Relaxed surfaces of LaCaCo2Al4 (P21/m)

Miller indices refer to the conventional cell with roughly a = 8.2 Å, b = 7.0 Å, c = 5.4 Å, beta = 112.3°. A slab's termination, or an adsorbate's site, needn't be the most stable one. Unless it was free, the lattice is the bulk crystal's, which may come from another functional.

A (001) slab (16 Al, 4 Ca, 8 Co and 4 La atoms), relaxed in RPBE:
32
Lattice="7.2283 0 0 0 8.2372 0 0 0 25.1458" pbc="T T F"
Ca 5.421 4.122 7.947
La 5.421 8.226 8.02
Al 0.482 2.061 9.133
Al 3.132 2.061 9.133
Al 0.493 6.174 9.204
Al 3.122 6.174 9.204
Co 1.807 0.013 9.542
Co 1.807 4.097 9.637
Co 5.421 1.99 10.016
Co 5.421 6.249 10.015
Al 4.046 4.108 10.715
Al 6.797 4.108 10.715
Al 3.99 0.009 10.844
Al 6.853 0.009 10.844
La 1.807 2.116 12.079
Ca 1.807 6.154 12.088
Ca 5.421 2.084 13.057
La 5.421 6.121 13.067
Al 0.375 8.228 14.302
Al 3.239 8.228 14.302
Al 0.432 4.129 14.431
Al 3.183 4.129 14.431
Co 1.807 1.988 15.13
Co 1.807 6.248 15.13
Co 5.421 4.14 15.509
Co 5.421 8.224 15.603
Al 4.107 2.063 15.942
Al 6.736 2.063 15.942
Al 4.097 6.176 16.013
Al 6.746 6.176 16.013
La 1.807 0.011 17.126
Ca 1.807 4.116 17.199

A (001) slab with N added as an adsorbate (16 Al, 4 Ca, 8 Co, 4 La and 1 N atoms), relaxed in RPBE with the first 18 atoms held:
33
Lattice="7.2283 0 0 0 8.2372 0 0 0 25.1458" pbc="T T F"
Ca 5.421 4.122 6.697
La 5.421 8.226 6.77
Al 0.482 2.061 7.883
Al 3.132 2.061 7.883
Al 0.493 6.174 7.954
Al 3.122 6.174 7.954
Co 1.807 0.013 8.292
Co 1.807 4.097 8.387
Co 5.421 1.99 8.766
Co 5.421 6.249 8.765
Al 4.046 4.108 9.465
Al 6.797 4.108 9.465
Al 3.99 0.009 9.594
Al 6.853 0.009 9.594
La 1.807 2.116 10.829
Ca 1.807 6.154 10.838
Ca 5.421 2.084 11.807
La 5.421 6.121 11.817
Al 0.387 8.218 13.096
Al 3.198 8.213 13.094
Al 0.415 4.133 13.167
Al 3.164 4.14 13.178
Co 1.79 2.028 13.73
Co 1.851 6.196 13.856
Co 5.397 4.135 14.26
Co 5.403 8.228 14.326
Al 4.087 2.06 14.661
Al 6.748 2.057 14.688
Al 4.126 6.187 14.709
Al 6.734 6.173 14.823
N 1.065 6.21 15.851
Ca 1.826 4.105 16.005
La 1.858 8.209 16.081

A (001) slab with N added as an adsorbate (16 Al, 4 Ca, 8 Co, 4 La and 1 N atoms), relaxed in RPBE with the first 18 atoms held:
33
Lattice="7.2283 0 0 0 8.2372 0 0 0 25.1458" pbc="T T F"
Ca 5.421 4.122 6.697
La 5.421 8.226 6.77
Al 0.482 2.061 7.883
Al 3.132 2.061 7.883
Al 0.493 6.174 7.954
Al 3.122 6.174 7.954
Co 1.807 0.013 8.292
Co 1.807 4.097 8.387
Co 5.421 1.99 8.766
Co 5.421 6.249 8.765
Al 4.046 4.108 9.465
Al 6.797 4.108 9.465
Al 3.99 0.009 9.594
Al 6.853 0.009 9.594
La 1.807 2.116 10.829
Ca 1.807 6.154 10.838
Ca 5.421 2.084 11.807
La 5.421 6.121 11.817
Al 0.383 8.216 13.105
Al 3.231 8.216 13.105
Al 0.414 4.127 13.164
Al 3.2 4.127 13.164
Co 1.807 2.017 13.719
Co 1.807 6.176 13.665
Co 5.421 4.18 14.359
Co 5.421 8.183 14.458
Al 4.106 2.062 14.684
Al 6.736 2.062 14.684
Al 3.991 6.176 14.834
Al 6.851 6.176 14.834
N 1.807 6.198 15.633
Ca 1.807 3.996 15.993
La 1.807 0.077 16.081
